Relaxed structures from a DFT study of CH3CH2CH3 adsorbed on Si-terminated hexagonal MoSi2(10-11)

They can include metastable forms and reference structures, such as a clean host or a free molecule. Learned potentials proposed many of the starting structures, and made any amorphous part.

A slab (C3H8Mo18Si42), relaxed in rev-vdW-DF2 with the first 27 atoms held:
71
Lattice="10.3614 0 0 -1.1248 10.3002 0 0 0 25" pbc="T T F"
Si 4.466 0.665 6
Si 9.451 2.389 6.018
Si 7.545 4.098 6
Si 2.169 5.822 6.018
Si 0.262 7.532 6
Si 5.248 9.255 6.018
Si 1.502 1.751 6.596
Si 4.58 5.184 6.596
Si 7.659 8.617 6.596
Si 7.383 1.099 7.139
Mo 5.476 2.832 7.148
Si 0.1 4.532 7.139
Mo 8.555 6.265 7.148
Si 3.179 7.965 7.139
Mo 1.273 9.699 7.148
Mo 9.818 0.487 7.717
Mo 2.536 3.92 7.717
Mo 5.614 7.354 7.717
Si 3.408 1.566 8.296
Mo 8.417 3.292 8.287
Si 6.487 4.999 8.296
Mo 1.134 6.726 8.287
Si -0.796 8.433 8.296
Mo 4.213 10.159 8.287
Si 0.491 2.657 8.839
Si 3.57 6.09 8.839
Si 6.649 9.524 8.839
Si 1.391 0.373 9.374
Si 6.364 2.105 9.431
Si 4.47 3.806 9.374
Si 9.443 5.538 9.43
Si 7.549 7.24 9.373
Si 2.16 8.972 9.431
Si 8.769 1.48 10.083
Si 1.486 4.914 10.084
Si 4.564 8.348 10.085
Mo 2.344 2.558 10.476
Mo 5.42 5.992 10.477
Mo 8.5 9.425 10.478
Si 4.275 0.841 10.591
Si 7.353 4.275 10.592
Si 0.07 7.708 10.589
Mo 6.703 0.191 11.18
Mo 9.784 3.625 11.178
Mo 2.499 7.058 11.18
Mo 5.26 3.055 11.615
Mo 8.337 6.488 11.613
Mo 1.055 9.922 11.616
Si 0.316 1.281 11.833
Si 3.397 4.715 11.833
Si 6.475 8.147 11.833
Si 7.659 2.402 12.227
Si 0.376 5.841 12.23
Si 3.455 9.273 12.233
Si 8.776 0.019 12.828
Si 3.227 1.74 12.827
Si 1.494 3.453 12.822
Si 6.304 5.175 12.825
Si 4.572 6.888 12.828
Si 9.383 8.603 12.827
H 8.642 4.001 14.524
H 0.401 5.067 15.388
H 0.044 2.467 15.478
C 8.868 4.008 15.606
H 9.356 6.14 15.601
H 8.773 1.828 15.776
C -0.565 5.18 15.912
C 9.458 2.659 16.009
H 7.9 4.16 16.114
H -0.343 5.242 16.989
H 9.672 2.624 17.089

A slab (C3H8Mo18Si42), relaxed in rev-vdW-DF2 with the first 27 atoms held:
71
Lattice="10.3614 0 0 -1.1248 10.3002 0 0 0 25" pbc="T T F"
Si 4.466 0.665 6
Si 9.451 2.389 6.018
Si 7.545 4.098 6
Si 2.169 5.822 6.018
Si 0.262 7.532 6
Si 5.248 9.255 6.018
Si 1.502 1.751 6.596
Si 4.58 5.184 6.596
Si 7.659 8.617 6.596
Si 7.383 1.099 7.139
Mo 5.476 2.832 7.148
Si 0.1 4.532 7.139
Mo 8.555 6.265 7.148
Si 3.179 7.965 7.139
Mo 1.273 9.699 7.148
Mo 9.818 0.487 7.717
Mo 2.536 3.92 7.717
Mo 5.614 7.354 7.717
Si 3.408 1.566 8.296
Mo 8.417 3.292 8.287
Si 6.487 4.999 8.296
Mo 1.134 6.726 8.287
Si -0.796 8.433 8.296
Mo 4.213 10.159 8.287
Si 0.491 2.657 8.839
Si 3.57 6.09 8.839
Si 6.649 9.524 8.839
Si 1.392 0.373 9.373
Si 6.364 2.105 9.43
Si 4.47 3.806 9.373
Si 9.443 5.538 9.431
Si 7.549 7.24 9.374
Si 2.161 8.972 9.43
Si 8.768 1.481 10.085
Si 1.486 4.915 10.086
Si 4.565 8.347 10.084
Mo 2.342 2.558 10.478
Mo 5.421 5.991 10.477
Mo 8.501 9.425 10.477
Si 4.274 0.842 10.589
Si 7.353 4.274 10.591
Si 0.071 7.708 10.59
Mo 6.704 0.191 11.178
Mo 9.782 3.625 11.182
Mo 2.5 7.059 11.182
Mo 5.259 3.054 11.614
Mo 8.338 6.488 11.616
Mo 1.056 9.922 11.613
Si 0.319 1.281 11.831
Si 3.397 4.714 11.832
Si 6.474 8.148 11.833
Si 7.658 2.405 12.233
Si 0.376 5.841 12.234
Si 3.458 9.274 12.228
Si 8.776 0.022 12.825
Si 3.226 1.737 12.825
Si 1.494 3.454 12.828
Si 6.305 5.172 12.827
Si 4.573 6.886 12.826
Si 9.384 8.607 12.827
H 5.647 9.24 14.934
H 5.774 1.265 14.962
H 3.132 9.456 15.2
H 7.403 1.253 15.678
C 6.374 0.88 15.804
C 5.203 9.655 15.857
H 3.762 8.015 16.035
C 3.784 9.116 16.023
H 5.969 1.322 16.728
H 5.837 9.291 16.684
H 3.331 9.473 16.962

A slab (C3H8Mo18Si42), relaxed in rev-vdW-DF2 with the first 27 atoms held:
71
Lattice="10.3614 0 0 -1.1248 10.3002 0 0 0 25" pbc="T T F"
Si 4.466 0.665 6
Si 9.451 2.389 6.018
Si 7.545 4.098 6
Si 2.169 5.822 6.018
Si 0.262 7.532 6
Si 5.248 9.255 6.018
Si 1.502 1.751 6.596
Si 4.58 5.184 6.596
Si 7.659 8.617 6.596
Si 7.383 1.099 7.139
Mo 5.476 2.832 7.148
Si 0.1 4.532 7.139
Mo 8.555 6.265 7.148
Si 3.179 7.965 7.139
Mo 1.273 9.699 7.148
Mo 9.818 0.487 7.717
Mo 2.536 3.92 7.717
Mo 5.614 7.354 7.717
Si 3.408 1.566 8.296
Mo 8.417 3.292 8.287
Si 6.487 4.999 8.296
Mo 1.134 6.726 8.287
Si -0.796 8.433 8.296
Mo 4.213 10.159 8.287
Si 0.491 2.657 8.839
Si 3.57 6.09 8.839
Si 6.649 9.524 8.839
Si 1.391 0.373 9.373
Si 6.364 2.105 9.431
Si 4.47 3.806 9.374
Si 9.443 5.538 9.43
Si 7.549 7.24 9.373
Si 2.161 8.972 9.43
Si 8.768 1.482 10.086
Si 1.486 4.913 10.084
Si 4.565 8.348 10.085
Mo 2.342 2.557 10.477
Mo 5.422 5.992 10.477
Mo 8.5 9.425 10.478
Si 4.274 0.841 10.591
Si 7.353 4.274 10.59
Si 0.07 7.708 10.589
Mo 6.703 0.192 11.182
Mo 9.782 3.626 11.182
Mo 2.499 7.058 11.178
Mo 5.259 3.055 11.616
Mo 8.338 6.488 11.613
Mo 1.055 9.921 11.614
Si 0.318 1.281 11.832
Si 3.395 4.714 11.833
Si 6.476 8.148 11.831
Si 7.659 2.408 12.234
Si 0.379 5.841 12.228
Si 3.455 9.272 12.233
Si 8.777 0.021 12.828
Si 3.226 1.738 12.827
Si 1.494 3.454 12.826
Si 6.306 5.174 12.827
Si 4.572 6.889 12.825
Si 9.383 8.604 12.825
H 2.52 5.872 14.919
H 1.55 8.208 14.967
H 0.009 6.115 15.194
H 3.181 8.173 15.678
C 2.085 6.286 15.847
C 2.148 7.811 15.804
H 0.625 4.662 16.018
C 0.659 5.763 16.014
H 2.717 5.908 16.669
H 1.752 8.251 16.733
H 0.214 6.119 16.956

A slab (C3H8Mo18Si42), relaxed in rev-vdW-DF2 with the first 27 atoms held:
71
Lattice="10.3614 0 0 -1.1248 10.3002 0 0 0 25" pbc="T T F"
Si 4.466 0.665 6
Si 9.451 2.389 6.018
Si 7.545 4.098 6
Si 2.169 5.822 6.018
Si 0.262 7.532 6
Si 5.248 9.255 6.018
Si 1.502 1.751 6.596
Si 4.58 5.184 6.596
Si 7.659 8.617 6.596
Si 7.383 1.099 7.139
Mo 5.476 2.832 7.148
Si 0.1 4.532 7.139
Mo 8.555 6.265 7.148
Si 3.179 7.965 7.139
Mo 1.273 9.699 7.148
Mo 9.818 0.487 7.717
Mo 2.536 3.92 7.717
Mo 5.614 7.354 7.717
Si 3.408 1.566 8.296
Mo 8.417 3.292 8.287
Si 6.487 4.999 8.296
Mo 1.134 6.726 8.287
Si -0.796 8.433 8.296
Mo 4.213 10.159 8.287
Si 0.491 2.657 8.839
Si 3.57 6.09 8.839
Si 6.649 9.524 8.839
Si 1.391 0.373 9.373
Si 6.364 2.105 9.431
Si 4.47 3.806 9.374
Si 9.443 5.538 9.43
Si 7.549 7.24 9.373
Si 2.161 8.972 9.43
Si 8.768 1.482 10.086
Si 1.486 4.913 10.084
Si 4.565 8.348 10.085
Mo 2.342 2.557 10.477
Mo 5.422 5.992 10.477
Mo 8.5 9.425 10.478
Si 4.274 0.841 10.591
Si 7.353 4.274 10.59
Si 0.071 7.708 10.589
Mo 6.703 0.192 11.182
Mo 9.782 3.626 11.182
Mo 2.5 7.058 11.179
Mo 5.259 3.055 11.616
Mo 8.338 6.488 11.613
Mo 1.055 9.921 11.614
Si 0.318 1.281 11.832
Si 3.395 4.714 11.833
Si 6.476 8.148 11.831
Si 7.659 2.408 12.234
Si 0.379 5.841 12.228
Si 3.455 9.272 12.233
Si 8.777 0.021 12.828
Si 3.226 1.738 12.827
Si 1.494 3.453 12.826
Si 6.306 5.174 12.827
Si 4.572 6.889 12.825
Si 9.383 8.604 12.825
H 2.543 5.851 14.931
H 1.556 8.179 14.97
H 0.028 6.076 15.199
H 3.184 8.158 15.688
C 2.153 7.788 15.81
C 2.101 6.263 15.857
H 0.652 4.629 16.025
C 0.679 5.729 16.02
H 2.733 5.892 16.682
H 1.749 8.227 16.736
H 0.228 6.083 16.961

A slab (C3H8Mo18Si42), relaxed in rev-vdW-DF2 with the first 27 atoms held:
71
Lattice="10.3614 0 0 -1.1248 10.3002 0 0 0 25" pbc="T T F"
Si 4.466 0.665 6
Si 9.451 2.389 6.018
Si 7.545 4.098 6
Si 2.169 5.822 6.018
Si 0.262 7.532 6
Si 5.248 9.255 6.018
Si 1.502 1.751 6.596
Si 4.58 5.184 6.596
Si 7.659 8.617 6.596
Si 7.383 1.099 7.139
Mo 5.476 2.832 7.148
Si 0.1 4.532 7.139
Mo 8.555 6.265 7.148
Si 3.179 7.965 7.139
Mo 1.273 9.699 7.148
Mo 9.818 0.487 7.717
Mo 2.536 3.92 7.717
Mo 5.614 7.354 7.717
Si 3.408 1.566 8.296
Mo 8.417 3.292 8.287
Si 6.487 4.999 8.296
Mo 1.134 6.726 8.287
Si -0.796 8.433 8.296
Mo 4.213 10.159 8.287
Si 0.491 2.657 8.839
Si 3.57 6.09 8.839
Si 6.649 9.524 8.839
Si 1.391 0.373 9.374
Si 6.364 2.105 9.431
Si 4.47 3.806 9.374
Si 9.443 5.538 9.43
Si 7.549 7.24 9.373
Si 2.16 8.972 9.431
Si 8.769 1.48 10.083
Si 1.486 4.914 10.085
Si 4.564 8.348 10.085
Mo 2.344 2.558 10.476
Mo 5.42 5.992 10.477
Mo 8.5 9.425 10.478
Si 4.275 0.841 10.591
Si 7.353 4.275 10.592
Si 0.07 7.708 10.589
Mo 6.703 0.191 11.18
Mo 9.783 3.626 11.178
Mo 2.499 7.058 11.18
Mo 5.26 3.055 11.616
Mo 8.337 6.488 11.613
Mo 1.055 9.922 11.616
Si 0.316 1.281 11.834
Si 3.397 4.715 11.833
Si 6.475 8.147 11.833
Si 7.659 2.402 12.227
Si 0.376 5.841 12.231
Si 3.455 9.274 12.233
Si 8.777 0.019 12.828
Si 3.227 1.74 12.827
Si 1.494 3.453 12.822
Si 6.303 5.176 12.824
Si 4.572 6.889 12.828
Si 9.383 8.603 12.827
H 8.639 4.063 14.522
H 0.433 5.039 15.406
H -0.019 2.453 15.463
C 8.862 4.048 15.605
H 9.428 6.16 15.628
H 8.686 1.871 15.745
C -0.529 5.181 15.928
C 9.4 2.673 15.992
H 7.898 4.23 16.111
H -0.31 5.221 17.007
H 9.607 2.616 17.072
